Relaxed structures from a DFT study of the 30° Shockley partial in InP (F-43m)

They can include metastable forms and reference structures, such as a clean host or a free molecule. Learned potentials proposed many of the starting structures, and made any amorphous part.

A clean dipole's atoms and cell (144 In and 144 P atoms), relaxed in r2SCAN:
288
Lattice="22.3452 -20.4671 0.9988 21.172 20.4671 -0.9253 0 0 8.3535" pbc="T T T"
P 13.007 9.791 -0.406
In 27.55 7.216 -0.256
P 27.513 9.773 -0.257
In 15.436 10.632 -0.275
In 29.908 10.641 -0.341
P 17.895 6.388 -0.228
P 25.143 6.372 -0.196
In 20.315 7.227 -0.192
P 20.285 9.782 -0.207
In 22.699 10.627 -0.203
P 15.468 13.193 -0.249
P 22.7 13.184 -0.162
In 17.892 14.042 -0.171
In 25.106 14.034 -0.197
In 25.219 3.816 -0.136
P 17.966 16.6 -0.076
P 25.131 16.59 -0.113
In 20.389 17.469 -0.055
In 15.86 0.442 0.033
In 22.94 0.413 0.022
P 13.523 -0.48 0.14
In 27.998 -2.98 0.234
In 13.549 -3.036 0.294
P 30.53 -7.228 0.391
P 32.977 -3.741 0.368
In 11.177 -6.57 0.485
In 32.95 -6.32 0.483
P 11.227 -4.053 0.495
P 8.737 -7.284 0.621
In 6.347 -3.006 0.74
In 35.418 -2.927 0.849
P 6.396 -0.443 0.874
In 4.062 0.469 0.996
P 42.965 -0.44 1.102
In 40.57 0.424 1.168
P 4.409 3.004 1.247
P 35.621 -0.395 1.28
In 6.86 3.834 1.306
P 6.923 6.391 1.421
In 35.927 3.885 1.519
P 9.977 -0.639 1.633
P 35.97 6.437 1.559
In 9.361 7.208 1.617
P 11.893 2.922 1.718
P 33.522 3.126 1.689
In 31.146 7.285 1.703
P 31.13 9.832 1.731
In 11.796 10.675 1.664
In 14.303 3.827 1.843
P 14.245 6.384 1.763
P 28.762 6.385 1.827
P 16.655 9.786 1.824
In 26.312 10.625 1.839
In 28.827 3.824 1.887
P 21.525 6.376 1.903
In 16.67 7.229 1.851
In 23.937 7.222 1.893
P 23.904 9.778 1.883
In 19.075 10.632 1.881
P 19.093 13.191 1.92
P 26.306 13.181 1.876
In 21.507 14.044 1.936
P 31.264 -0.454 1.978
P 19.183 2.975 1.952
P 26.427 2.968 1.956
In 21.597 3.821 1.967
P 21.568 16.602 2.03
In 23.978 17.468 2.002
P 24.175 -0.443 2.108
In 12.246 0.41 2.143
In 19.347 0.426 2.133
In 26.576 0.414 2.07
P 16.946 -0.428 2.184
P 19.531 -17.483 2.299
In 21.937 -16.619 2.251
P 22.007 -14.061 2.336
In 24.422 -13.211 2.342
In 21.996 -6.393 2.339
P 21.929 -3.838 2.262
In 17.102 -2.981 2.299
In 24.343 -2.993 2.269
In 33.509 0.659 2.332
In 17.2 -13.194 2.398
P 24.446 -10.652 2.372
P 17.202 -10.639 2.427
In 19.61 -9.794 2.376
In 26.867 -9.807 2.417
P 19.584 -7.238 2.358
P 26.857 -7.248 2.385
In 14.752 -6.406 2.448
P 14.709 -3.848 2.409
P 29.233 -3.839 2.356
In 31.653 -2.951 2.393
In 29.279 -6.395 2.46
In 9.964 -3.104 2.478
P 31.729 -10.684 2.561
In 12.375 -9.821 2.567
P 12.357 -7.27 2.61
P 34.164 -7.218 2.599
In 7.533 -6.437 2.718
In 36.599 -6.398 2.827
P 7.56 -3.885 2.777
In 7.827 0.43 2.804
P 36.66 -3.84 2.92
In 39.107 -3.008 3.018
P 2.977 -0.439 3.103
P 39.372 -0.459 3.238
In 0.588 0.435 3.163
In 36.981 0.373 3.35
P 8.137 2.93 3.378
P 37.099 2.958 3.572
In 10.594 3.727 3.745
P 10.586 6.31 3.728
In 34.774 7.267 3.665
In 32.38 3.985 3.805
P 32.345 6.514 3.795
In 13.002 7.215 3.833
P 13.007 9.788 3.772
In 29.926 10.656 3.832
In 27.557 7.235 3.916
P 27.524 9.791 3.918
In 15.432 10.638 3.902
P 15.456 13.2 3.929
P 15.526 2.97 3.969
P 30.036 2.966 3.963
In 17.954 3.817 4.026
In 25.218 3.821 4.037
P 17.888 6.374 3.951
P 25.152 6.378 3.978
In 20.308 7.222 3.986
P 20.287 9.78 3.97
In 22.701 10.632 3.975
P 22.716 13.192 4.013
In 17.882 14.042 4.011
In 25.125 14.05 3.979
In 30.123 0.386 4.106
P 22.815 2.969 4.063
P 17.945 16.599 4.113
P 25.192 16.613 4.062
In 20.365 17.464 4.127
P 27.732 -0.452 4.196
P 20.582 -0.438 4.207
In 15.661 0.425 4.236
In 22.976 0.418 4.188
P 23.133 -17.474 4.338
In 25.552 -16.612 4.342
In 20.721 -2.99 4.346
In 18.318 -16.629 4.396
P 25.63 -14.055 4.435
In 20.797 -13.21 4.43
P 23.208 -7.244 4.436
In 18.378 -6.395 4.449
P 18.318 -3.841 4.38
P 25.564 -3.847 4.377
In 27.984 -2.995 4.419
P 13.222 -0.436 4.369
P 18.389 -14.066 4.474
In 28.054 -13.208 4.501
P 20.813 -10.649 4.463
P 28.092 -10.646 4.517
In 16.002 -9.801 4.527
In 23.227 -9.801 4.457
P 15.976 -7.248 4.519
In 25.628 -6.402 4.462
P 32.991 -3.729 4.542
In 13.476 -2.987 4.476
P 13.602 -10.657 4.623
In 30.52 -9.795 4.629
P 30.534 -7.222 4.567
In 11.114 -6.361 4.672
In 32.954 -6.312 4.658
P 11.059 -3.769 4.689
P 8.733 -7.257 4.797
In 6.435 -2.999 4.908
In 35.458 -2.97 5.02
P 6.741 -0.439 4.998
In 4.295 0.428 5.137
In 33.596 0.652 5.131
P 42.884 -0.443 5.292
In 40.494 0.428 5.372
P 4.447 2.983 5.413
P 35.842 -0.472 5.484
In 6.885 3.818 5.463
P 6.934 6.38 5.584
In 35.953 3.894 5.677
P 35.978 6.443 5.741
In 9.365 7.207 5.785
In 11.796 10.676 5.839
P 11.842 2.887 5.925
P 33.566 3.103 5.862
P 14.23 6.361 5.944
In 31.139 7.296 5.901
P 31.128 9.84 5.913
In 14.274 3.796 6.032
In 28.815 3.829 6.029
P 28.757 6.389 5.999
In 16.658 7.217 6.026
P 16.65 9.778 5.997
In 26.311 10.619 6.016
P 19.191 2.975 6.126
P 26.418 2.969 6.13
In 21.603 3.82 6.143
P 21.527 6.375 6.078
In 23.939 7.219 6.066
P 23.903 9.775 6.059
In 19.072 10.626 6.055
P 19.096 13.185 6.092
P 26.299 13.174 6.059
In 21.51 14.043 6.107
P 31.471 -0.382 6.18
P 21.575 16.602 6.194
In 23.985 17.477 6.159
P 16.968 -0.437 6.281
P 24.148 -0.447 6.301
In 19.363 0.425 6.268
In 26.539 0.414 6.271
In 21.923 -16.616 6.43
P 21.925 -3.84 6.449
P 19.514 -17.481 6.476
P 22.001 -14.058 6.513
In 24.415 -13.199 6.52
P 24.447 -10.642 6.548
P 19.582 -7.237 6.543
In 21.994 -6.395 6.521
P 14.71 -3.858 6.535
P 29.26 -3.816 6.529
In 17.102 -2.989 6.455
In 24.338 -2.996 6.451
In 17.207 -13.19 6.575
P 17.204 -10.636 6.612
In 19.612 -9.793 6.557
In 26.869 -9.797 6.596
P 26.867 -7.236 6.561
In 14.758 -6.413 6.606
In 29.292 -6.378 6.636
In 31.683 -2.906 6.569
In 12.103 0.403 6.564
P 31.73 -10.685 6.735
In 12.375 -9.827 6.703
P 12.36 -7.277 6.699
P 34.162 -7.218 6.776
In 7.527 -6.452 6.906
In 9.927 -3.103 6.918
In 36.596 -6.401 7.017
P 7.528 -3.905 6.999
P 36.648 -3.845 7.127
In 39.086 -2.994 7.208
P 3.008 -0.427 7.19
In 7.683 0.447 7.231
In 0.611 0.436 7.279
P 39.313 -0.442 7.462
In 36.921 0.452 7.605
P 8.092 2.966 7.58
P 9.933 -0.629 7.743
P 37.1 3.008 7.762
In 34.762 7.279 7.841
In 10.562 3.746 7.942
P 10.576 6.324 7.907
In 32.366 3.902 7.953
P 32.353 6.456 7.961
In 12.998 7.219 8.01
P 15.556 2.976 8.142
P 29.999 3 8.128
In 30.178 0.452 8.21
P 22.811 2.966 8.243
In 17.969 3.836 8.197
P 27.785 -0.436 8.343
P 20.535 -0.433 8.392
P 23.14 -17.475 8.502
In 25.562 -16.614 8.5
In 20.702 -2.986 8.523
In 18.331 -16.619 8.583
P 25.633 -14.057 8.6
In 20.8 -13.206 8.611
P 20.819 -10.647 8.641
In 23.232 -9.798 8.636
P 23.216 -7.241 8.612
In 18.363 -6.391 8.629
In 25.635 -6.395 8.637
P 18.295 -3.833 8.559
P 25.577 -3.839 8.552
P 18.394 -14.059 8.654
In 28.061 -13.221 8.668
P 28.093 -10.656 8.691
In 15.985 -9.796 8.705
P 15.955 -7.238 8.701
P 13.575 -10.63 8.8
In 30.519 -9.801 8.804

A clean dipole's atoms and cell (144 In and 144 P atoms), relaxed in r2SCAN:
288
Lattice="22.4014 -20.4772 0.9888 21.1025 20.4772 -1.2126 0 0 8.3535" pbc="T T T"
P 11.464 9.754 -0.585
In 28.378 10.702 -0.565
In 25.994 7.276 -0.451
P 25.981 9.818 -0.468
In 13.884 10.6 -0.479
P 13.913 13.182 -0.472
P 28.381 13.234 -0.522
P 16.337 6.353 -0.421
P 23.606 6.393 -0.388
In 18.744 7.211 -0.385
P 18.739 9.775 -0.416
In 21.149 10.64 -0.414
P 21.169 13.198 -0.39
In 16.342 14.024 -0.401
In 23.583 14.072 -0.42
In 23.659 3.842 -0.307
P 23.624 16.624 -0.347
In 18.831 17.462 -0.306
P 26.287 -0.448 -0.101
In 14.176 0.332 -0.085
In 21.452 0.421 -0.119
In 28.624 0.488 -0.128
P 16.832 -3.845 0.127
In 19.215 -2.986 0.062
In 26.489 -3.007 0.104
P 31.468 -3.786 0.22
P 14.502 -7.258 0.325
In 31.453 -6.396 0.313
In 12.049 -2.955 0.311
In 9.691 -6.386 0.589
In 33.919 -3.036 0.574
P 9.677 -3.87 0.688
P 38.797 -3.883 0.658
In 4.941 -2.967 0.808
P 41.362 -0.45 0.817
P 5.039 -0.414 0.944
P 34.165 -0.445 0.859
In 38.989 0.427 0.865
In 2.671 0.439 1.019
P 39.154 2.98 1.061
In 5.329 3.829 1.22
In 34.457 3.96 1.21
In 10.168 0.261 1.316
P 34.444 6.479 1.289
In 32.028 0.688 1.425
P 10.251 2.878 1.408
In 7.824 7.192 1.407
P 32.037 3.17 1.48
In 29.596 7.334 1.495
P 29.594 9.86 1.509
In 12.69 3.698 1.63
P 12.678 6.301 1.574
P 27.219 6.426 1.634
P 15.1 9.753 1.618
In 24.768 10.67 1.628
In 27.188 14.097 1.582
In 27.242 3.886 1.708
P 19.981 6.378 1.71
In 15.089 7.172 1.655
In 22.38 7.241 1.699
P 22.365 9.795 1.673
In 17.517 10.61 1.669
P 17.546 13.179 1.687
P 24.78 13.217 1.658
In 19.967 14.043 1.703
P 17.644 2.961 1.768
P 24.884 2.978 1.79
In 20.037 3.82 1.791
P 20.018 16.604 1.773
In 22.443 17.484 1.755
P 15.469 -0.449 2.013
P 22.683 -0.439 1.985
P 29.89 -0.435 1.993
In 17.834 0.407 1.959
In 25.057 0.432 1.969
In 22.842 -2.991 2.147
P 25.275 -17.477 2.186
In 20.474 -16.624 2.216
In 20.512 -6.39 2.249
P 20.447 -3.838 2.159
P 27.75 -3.834 2.216
In 15.603 -2.99 2.211
P 20.532 -14.068 2.29
P 27.778 -14.076 2.291
In 22.954 -13.211 2.267
P 22.965 -10.65 2.285
In 18.147 -9.785 2.328
In 25.385 -9.808 2.297
P 18.111 -7.241 2.302
P 25.371 -7.24 2.26
In 27.79 -6.413 2.307
In 30.172 -3.015 2.264
In 15.762 -13.174 2.381
P 30.235 -10.695 2.38
P 15.739 -10.64 2.414
P 32.671 -7.257 2.423
In 13.293 -6.398 2.422
P 13.239 -3.878 2.381
In 32.656 -9.854 2.475
In 10.905 -9.775 2.594
In 35.105 -6.447 2.6
P 10.892 -7.251 2.652
P 35.148 -3.86 2.664
In 37.6 -3.033 2.75
In 8.516 -2.945 2.809
P 6.107 -3.844 2.877
P 37.767 -0.462 2.94
In 42.578 0.429 2.916
In 6.293 0.409 3.039
In 35.43 0.482 2.976
P 1.452 -0.431 3.096
P 8.634 -0.443 3.216
In 38 3.869 3.163
P 6.527 2.976 3.309
P 35.575 3.016 3.273
In 33.241 7.329 3.398
In 9.016 3.715 3.474
P 9.024 6.318 3.508
In 30.784 3.991 3.584
P 30.826 6.506 3.568
In 11.451 7.157 3.642
P 11.464 9.754 3.591
In 28.378 10.702 3.611
In 25.994 7.276 3.726
P 25.981 9.818 3.709
In 13.884 10.6 3.698
P 13.913 13.182 3.705
P 28.381 13.234 3.655
P 11.858 -0.542 3.799
P 13.981 2.901 3.76
P 28.466 3.017 3.801
In 16.375 3.781 3.835
P 16.337 6.353 3.756
P 23.606 6.393 3.789
In 18.744 7.211 3.791
P 18.739 9.775 3.761
In 21.149 10.64 3.763
P 21.169 13.198 3.786
In 16.342 14.024 3.776
In 23.583 14.072 3.756
P 23.624 16.624 3.83
P 21.277 2.972 3.893
In 23.659 3.842 3.87
In 18.831 17.462 3.87
In 28.624 0.488 4.049
P 19.075 -0.438 4.065
P 26.287 -0.448 4.076
In 14.176 0.332 4.092
In 21.452 0.421 4.057
In 19.215 -2.986 4.239
P 21.651 -17.488 4.295
In 24.084 -16.626 4.279
P 21.732 -7.242 4.341
In 24.141 -6.401 4.34
P 16.832 -3.845 4.304
P 24.082 -3.839 4.251
In 26.489 -3.007 4.281
P 24.148 -14.063 4.351
In 19.347 -13.202 4.387
In 26.581 -13.224 4.377
P 19.345 -10.651 4.41
P 26.599 -10.652 4.391
In 21.758 -9.799 4.373
P 29.03 -7.242 4.41
In 16.894 -6.386 4.392
P 31.468 -3.786 4.397
P 16.931 -14.063 4.456
In 14.532 -9.788 4.514
In 29.029 -9.83 4.456
P 14.502 -7.258 4.502
In 31.453 -6.396 4.49
In 12.049 -2.955 4.487
P 12.118 -10.623 4.663
In 9.691 -6.386 4.766
P 38.797 -3.883 4.834
In 33.919 -3.036 4.75
P 9.677 -3.87 4.865
In 4.941 -2.967 4.985
P 34.165 -0.445 5.036
P 41.363 -0.45 4.994
In 38.989 0.427 5.042
P 5.039 -0.414 5.121
In 2.671 0.439 5.196
P 39.154 2.981 5.238
In 5.329 3.829 5.397
In 34.457 3.96 5.387
In 10.169 0.261 5.494
P 34.444 6.479 5.465
In 32.028 0.688 5.601
P 10.251 2.878 5.585
In 7.824 7.192 5.584
P 32.037 3.17 5.656
In 29.596 7.334 5.672
P 29.594 9.86 5.685
In 12.69 3.699 5.806
P 12.678 6.301 5.751
P 27.219 6.426 5.81
In 15.089 7.172 5.831
P 15.1 9.753 5.795
P 22.365 9.795 5.85
In 17.517 10.61 5.846
In 24.768 10.67 5.805
P 24.78 13.217 5.834
In 27.188 14.097 5.759
P 17.644 2.961 5.944
In 27.242 3.886 5.885
P 19.981 6.378 5.887
In 22.38 7.241 5.876
P 17.546 13.179 5.864
In 19.967 14.043 5.88
P 20.018 16.604 5.95
In 22.443 17.484 5.932
P 24.884 2.978 5.967
In 20.037 3.82 5.968
In 17.834 0.407 6.136
In 25.057 0.432 6.146
P 15.469 -0.449 6.19
P 22.683 -0.439 6.162
P 29.89 -0.435 6.17
P 20.447 -3.838 6.336
In 22.842 -2.991 6.324
P 25.275 -17.477 6.362
In 20.474 -16.624 6.393
In 22.954 -13.211 6.443
P 25.371 -7.24 6.437
In 20.512 -6.39 6.425
P 27.75 -3.834 6.393
In 15.603 -2.99 6.388
In 30.172 -3.015 6.441
P 20.532 -14.068 6.466
P 27.778 -14.076 6.468
P 22.965 -10.65 6.461
In 18.147 -9.785 6.504
In 25.385 -9.808 6.474
P 18.111 -7.241 6.478
In 27.79 -6.413 6.484
In 15.762 -13.174 6.558
P 30.235 -10.695 6.557
P 15.739 -10.64 6.591
P 32.671 -7.257 6.6
In 13.293 -6.398 6.598
P 13.239 -3.878 6.558
In 32.656 -9.854 6.652
In 10.905 -9.775 6.771
P 10.892 -7.251 6.829
In 35.105 -6.447 6.776
P 35.148 -3.86 6.841
In 37.6 -3.033 6.927
In 8.516 -2.945 6.986
P 6.107 -3.844 7.053
P 37.767 -0.462 7.117
In 42.578 0.429 7.093
In 6.293 0.409 7.216
In 35.43 0.482 7.153
P 1.452 -0.431 7.273
In 38 3.869 7.34
P 8.634 -0.443 7.392
P 6.527 2.976 7.486
P 35.575 3.016 7.45
In 33.241 7.329 7.575
In 9.016 3.715 7.651
P 9.024 6.318 7.685
P 30.826 6.506 7.745
In 30.784 3.991 7.761
In 11.451 7.157 7.819
P 13.981 2.901 7.936
P 11.858 -0.541 7.975
P 28.466 3.017 7.978
In 16.375 3.781 8.012
P 21.277 2.972 8.07
P 19.075 -0.438 8.242
P 24.082 -3.839 8.427
P 21.651 -17.488 8.472
In 24.084 -16.626 8.455
P 24.148 -14.063 8.528
P 21.732 -7.242 8.517
In 24.141 -6.401 8.516
P 16.931 -14.063 8.632
In 19.347 -13.202 8.563
In 26.581 -13.224 8.554
P 19.345 -10.651 8.587
P 26.599 -10.652 8.567
In 21.758 -9.799 8.55
In 29.029 -9.83 8.633
P 29.03 -7.242 8.587
In 16.894 -6.386 8.569
In 14.532 -9.788 8.691
P 12.118 -10.623 8.839

A clean dipole's atoms and cell (142 In and 142 P atoms), relaxed in r2SCAN:
284
Lattice="21.9761 -20.2819 1.1453 21.2156 20.2819 -1.275 0 0 8.3535" pbc="T T T"
In 28.404 10.318 -0.623
P 28.39 12.902 -0.569
In 25.982 7.066 -0.459
P 25.956 9.615 -0.498
In 13.873 10.718 -0.505
In 23.602 13.878 -0.463
P 16.25 6.345 -0.416
P 23.547 6.289 -0.377
In 18.685 7.167 -0.374
P 18.699 9.726 -0.429
In 21.133 10.525 -0.431
P 21.172 13.079 -0.424
In 16.345 14.027 -0.433
P 23.69 16.428 -0.402
In 18.873 17.35 -0.353
P 21.156 2.956 -0.229
In 23.601 3.743 -0.249
P 26.054 -0.452 0.029
P 18.761 -0.398 -0.008
In 21.2 0.415 -0.022
In 28.53 0.231 0.082
In 13.773 0.287 0.062
P 23.768 -3.797 0.174
In 26.182 -2.974 0.207
In 18.961 -2.936 0.176
In 16.621 -6.318 0.341
P 16.568 -3.778 0.262
P 31.022 -3.628 0.333
In 31.092 -6.185 0.44
P 14.203 -7.098 0.481
In 11.866 -2.652 0.523
P 35.859 -6.964 0.631
In 9.526 -6.405 0.617
P 9.596 -3.855 0.689
In 33.303 -2.548 0.705
P 38.383 -3.702 0.776
In 4.906 -3.047 0.813
In 10.298 0.122 0.809
P 5.214 -0.497 0.918
P 41.072 -0.386 0.909
In 2.803 0.383 0.989
In 38.673 0.51 0.975
P 33.523 0.271 1.116
P 39.01 3.036 1.103
P 32.318 2.216 1.222
In 5.416 3.772 1.167
In 34.296 3.895 1.176
P 10.293 2.723 1.254
P 34.269 6.407 1.275
In 7.908 7.127 1.331
In 29.663 6.784 1.4
P 29.584 9.402 1.449
P 12.667 6.316 1.55
In 27.212 13.783 1.534
In 12.625 3.75 1.611
P 27.183 6.221 1.623
P 15.069 9.815 1.596
In 24.763 10.467 1.598
P 24.783 13.016 1.616
P 19.903 6.337 1.725
In 22.34 7.13 1.708
In 15.059 7.236 1.654
P 22.333 9.679 1.657
In 17.507 10.597 1.654
P 17.542 13.155 1.657
In 19.982 13.939 1.669
P 20.069 16.49 1.727
In 22.514 17.294 1.698
P 24.816 2.909 1.849
P 17.495 2.978 1.81
In 27.264 3.68 1.769
In 19.937 3.791 1.844
P 22.416 -0.414 2.084
In 17.537 0.444 2.065
In 24.859 0.368 2.096
In 22.57 -2.951 2.249
P 15.096 -0.425 2.153
P 29.898 -0.255 2.193
P 24.972 -17.349 2.298
In 20.205 -16.444 2.332
P 20.159 -3.772 2.272
P 27.424 -3.777 2.315
In 15.378 -2.951 2.349
P 27.456 -13.959 2.391
P 20.248 -13.901 2.398
In 22.661 -13.082 2.374
P 22.672 -10.537 2.394
In 17.853 -9.68 2.441
In 25.086 -9.703 2.402
P 25.069 -7.162 2.365
P 17.824 -7.141 2.426
In 20.232 -6.314 2.362
In 27.484 -6.309 2.411
In 29.78 -2.736 2.383
In 15.447 -13.021 2.478
P 29.908 -10.581 2.479
P 15.436 -10.477 2.527
P 32.301 -7.053 2.547
In 10.669 -9.802 2.635
In 32.286 -9.629 2.598
In 13.003 -6.248 2.583
P 12.962 -3.66 2.599
P 10.68 -7.255 2.693
In 34.651 -6.037 2.711
P 34.644 -3.389 2.784
In 8.432 -3.022 2.795
P 6.058 -3.936 2.885
In 37.175 -2.824 2.868
P 8.883 -0.505 2.893
In 6.456 0.363 3.014
In 42.333 0.43 3.002
P 1.548 -0.441 3.072
P 37.389 -0.289 3.06
In 35.036 0.71 3.197
In 37.895 3.939 3.198
P 6.612 2.906 3.253
P 35.507 3.178 3.261
In 9.073 3.629 3.342
In 30.936 3.048 3.368
P 9.097 6.221 3.426
In 33.034 7.125 3.374
P 30.853 5.805 3.462
In 11.465 7.189 3.614
P 11.498 9.765 3.558
In 28.404 10.318 3.554
P 28.39 12.902 3.608
In 25.982 7.066 3.718
P 25.956 9.615 3.679
P 18.699 9.726 3.748
In 21.133 10.525 3.746
In 13.873 10.718 3.672
In 23.602 13.878 3.714
In 16.345 14.027 3.744
P 13.823 2.839 3.756
P 16.25 6.345 3.76
P 23.547 6.289 3.8
In 18.685 7.167 3.803
P 21.172 13.079 3.753
P 23.69 16.428 3.775
In 18.873 17.35 3.823
P 28.441 2.792 3.852
P 21.156 2.956 3.948
In 23.601 3.743 3.928
In 16.243 3.771 3.874
P 26.054 -0.452 4.206
P 18.761 -0.398 4.169
In 13.771 0.286 4.239
In 21.2 0.416 4.155
In 28.53 0.231 4.259
P 21.368 -17.31 4.413
In 23.786 -16.488 4.391
In 23.852 -6.331 4.445
P 16.568 -3.778 4.439
P 23.768 -3.797 4.351
In 26.182 -2.974 4.384
In 18.961 -2.936 4.353
P 23.85 -13.939 4.459
In 26.264 -13.097 4.479
In 19.075 -13.033 4.494
P 19.062 -10.5 4.523
P 26.292 -10.547 4.495
In 21.474 -9.689 4.483
P 21.437 -7.15 4.453
P 28.711 -7.145 4.514
In 16.62 -6.318 4.518
P 31.022 -3.628 4.51
P 16.663 -13.818 4.555
In 14.221 -9.663 4.627
In 28.71 -9.704 4.557
In 31.092 -6.185 4.617
P 11.86 -10.609 4.712
P 14.202 -7.098 4.658
In 11.866 -2.652 4.7
P 35.859 -6.964 4.808
In 9.526 -6.405 4.794
P 9.596 -3.855 4.866
In 33.303 -2.547 4.882
P 38.383 -3.702 4.953
In 4.906 -3.047 4.99
In 10.297 0.122 4.986
P 5.214 -0.497 5.095
P 41.072 -0.386 5.086
In 2.803 0.383 5.166
In 38.673 0.51 5.151
P 33.523 0.271 5.293
P 39.01 3.036 5.279
In 5.416 3.772 5.343
P 32.318 2.216 5.399
P 10.293 2.723 5.431
In 34.296 3.896 5.352
P 34.269 6.407 5.452
In 7.908 7.127 5.508
In 29.663 6.784 5.577
P 29.584 9.402 5.626
P 12.667 6.316 5.727
In 27.212 13.783 5.711
In 12.626 3.75 5.788
P 27.183 6.221 5.8
In 15.059 7.236 5.831
P 22.333 9.679 5.833
P 15.069 9.815 5.772
In 24.763 10.467 5.775
In 17.507 10.597 5.831
P 24.783 13.016 5.793
P 17.542 13.155 5.833
In 19.982 13.939 5.845
In 27.264 3.68 5.946
P 19.903 6.337 5.902
In 22.34 7.13 5.885
P 20.069 16.49 5.904
In 22.514 17.294 5.875
P 24.816 2.909 6.026
P 17.495 2.978 5.987
In 19.937 3.791 6.02
In 17.537 0.444 6.242
P 15.096 -0.425 6.329
P 22.416 -0.414 6.261
In 24.859 0.368 6.272
P 20.159 -3.772 6.449
In 22.57 -2.951 6.426
P 29.898 -0.255 6.37
P 24.972 -17.349 6.475
In 20.205 -16.444 6.508
P 25.069 -7.162 6.542
In 20.232 -6.314 6.539
P 27.424 -3.777 6.492
In 15.378 -2.951 6.525
P 27.456 -13.959 6.568
P 20.248 -13.901 6.575
In 22.661 -13.082 6.551
P 22.672 -10.537 6.57
In 17.853 -9.68 6.617
In 25.086 -9.703 6.578
P 17.824 -7.141 6.603
In 27.484 -6.309 6.588
In 29.78 -2.736 6.559
In 15.447 -13.021 6.654
P 29.908 -10.581 6.656
P 15.436 -10.477 6.703
P 32.301 -7.053 6.724
In 10.669 -9.802 6.812
In 32.286 -9.629 6.775
In 13.003 -6.248 6.76
P 12.962 -3.66 6.776
P 10.68 -7.255 6.87
In 34.651 -6.037 6.888
P 34.644 -3.389 6.961
In 8.432 -3.022 6.971
In 37.175 -2.824 7.044
P 6.058 -3.936 7.062
P 8.883 -0.505 7.07
P 1.548 -0.441 7.249
P 37.389 -0.289 7.237
In 6.456 0.363 7.19
In 42.333 0.43 7.179
In 35.036 0.71 7.374
P 6.612 2.906 7.43
P 35.507 3.178 7.438
In 37.895 3.939 7.375
In 30.936 3.048 7.545
In 9.073 3.628 7.519
P 30.853 5.805 7.639
P 9.097 6.22 7.603
In 33.034 7.125 7.551
P 11.498 9.765 7.735
In 11.465 7.189 7.79
P 13.823 2.84 7.933
P 28.441 2.792 8.029
In 16.243 3.771 8.051
P 21.368 -17.31 8.59
In 23.786 -16.488 8.568
P 23.85 -13.939 8.635
P 21.437 -7.15 8.63
In 23.852 -6.331 8.622
P 16.663 -13.818 8.731
In 26.264 -13.097 8.655
In 19.075 -13.033 8.671
P 19.062 -10.5 8.7
P 26.292 -10.547 8.671
In 21.474 -9.689 8.66
In 28.71 -9.704 8.734
P 28.711 -7.145 8.691
In 14.221 -9.663 8.803
P 11.86 -10.609 8.889

The stacking fault alone (6 In and 6 P atoms), relaxed in r2SCAN:
12
Lattice="3.6172 0 2.0884 -1.2057 20.4799 -2.0884 0 0 4.1768" pbc="T T T"
In 1.808 7.255 1.044
P 1.808 9.813 1.044
In -0.603 14.075 1.044
P -0.603 16.633 1.044
In 1.808 17.489 1.044
P 1.808 20.054 1.044
In 0.603 0.43 3.133
P 0.603 2.994 3.133
In 3.014 3.845 3.133
P 3.014 6.403 3.133
In 0.603 10.665 3.133
P 0.603 13.223 3.133
